Relaxed point defects in Sc2GeTe4 (C2/m)

Each is one defect in a periodic cell, named by the atoms that it adds and removes. Nearby atoms may have rearranged, and its site needn't be the most stable one. Unless it was free, the lattice is the bulk crystal's, which may come from another functional.

Li in place of one Ge atom (Ge15LiSc32Te64, charge -1), relaxed in r2SCAN+rVV10:
112
Lattice="-12.2525 -8.2787 -6.4178 12.2525 -8.2787 6.4178 -6.3309 -8.2787 12.9549" pbc="T T T"
Sc -9.222 -8.277 -4.677
Te -8.138 -10.322 -2.934
Te -8.138 -6.231 -2.932
Sc -10.83 -10.323 -1.77
Te -5.561 -12.411 -0.144
Te -5.555 -8.278 -0.145
Li 0.001 -16.55 0.003
Ge 0.002 -12.467 0
Ge -7.719 -10.352 0.01
Ge 0 -8.28 -0.001
Ge -0.002 -4.091 -0.002
Te -2.149 -14.491 0.175
Te -9.878 -12.417 0.191
Te -2.164 -10.346 0.168
Te -9.875 -8.278 0.201
Te -2.162 -6.212 0.168
Te -2.149 -2.07 0.173
Sc -4.581 -14.483 1.793
Sc -12.307 -12.415 1.849
Sc 3.101 -12.442 1.764
Sc -4.599 -10.343 1.806
Sc 3.111 -8.278 1.779
Sc -4.599 -6.21 1.807
Sc 3.1 -4.113 1.762
Te 0.395 -16.563 2.928
Te 0.406 -12.433 2.946
Te 0.413 -8.285 2.95
Te 0.407 -4.13 2.945
Te -7.292 -14.487 2.971
Te -7.295 -10.353 2.973
Te -3.58 -16.555 3.524
Te -3.579 -12.411 3.525
Te 4.127 -10.352 3.489
Te -3.574 -8.275 3.528
Te 4.127 -6.201 3.487
Te -3.579 -4.139 3.526
Te -11.291 -14.481 3.564
Te -11.288 -10.346 3.563
Sc 1.422 -14.522 4.646
Sc -6.274 -16.561 4.68
Sc -14.002 -14.488 4.744
Sc -6.276 -12.421 4.687
Sc 1.438 -10.365 4.653
Sc -6.272 -8.282 4.686
Sc 1.437 -6.199 4.65
Te -1.008 -18.627 6.313
Te -1.008 -14.489 6.314
Te -8.704 -12.416 6.344
Te 6.691 -12.429 6.271
Te -0.999 -10.348 6.312
Te 6.719 -8.279 6.269
Te -0.999 -6.209 6.313
Te -8.704 -16.558 6.351
Ge 4.533 -14.486 6.43
Ge 4.548 -10.348 6.44
Ge 4.549 -6.213 6.439
Ge -10.879 -18.625 6.515
Ge -3.164 -16.558 6.472
Ge -10.878 -14.491 6.513
Ge -3.165 -12.419 6.477
Ge -10.864 -10.353 6.523
Ge -3.167 -8.279 6.482
Ge -3.165 -4.14 6.477
Te -5.332 -18.629 6.642
Te -5.332 -14.489 6.642
Te 2.373 -12.423 6.61
Te -5.323 -10.349 6.641
Te 2.373 -8.28 6.604
Te -5.324 -6.211 6.641
Te -13.05 -16.559 6.685
Te -13.022 -12.41 6.682
Sc 7.671 -10.35 8.209
Sc -7.768 -18.639 8.304
Sc -0.059 -16.555 8.268
Sc -7.769 -14.473 8.302
Sc -0.055 -12.416 8.267
Sc -7.753 -10.316 8.308
Sc -0.057 -8.277 8.274
Te -2.752 -20.698 9.428
Te -2.757 -16.563 9.426
Te 4.957 -14.491 9.391
Te -2.752 -12.426 9.429
Te 4.96 -10.357 9.389
Te -2.752 -8.283 9.43
Te -10.458 -18.636 9.467
Te -10.459 -14.486 9.464
Te -6.737 -20.708 10.01
Te -6.743 -16.553 10.004
Te 0.964 -14.484 9.981
Te -6.737 -12.405 10.008
Te 0.96 -10.35 9.984
Te -6.726 -8.276 10.026
Sc -1.732 -18.628 11.147
Sc -1.732 -14.495 11.147
Sc 5.976 -12.422 11.105
Sc -9.431 -20.725 11.192
Sc -9.441 -16.56 11.174
Sc -9.432 -12.396 11.189
Sc -1.751 -10.355 11.162
Te -4.182 -22.768 12.78
Te -4.168 -18.626 12.787
Te 3.543 -16.56 12.754
Te -4.167 -14.491 12.786
Te 3.547 -12.421 12.764
Te -4.183 -10.347 12.78
Ge 1.388 -14.486 12.944
Te -0.776 -16.56 13.099
Te -0.77 -12.427 13.098
Sc 4.499 -14.515 14.725
Te 1.807 -18.607 15.885
Te 1.808 -14.516 15.887
Sc 2.892 -16.562 17.631
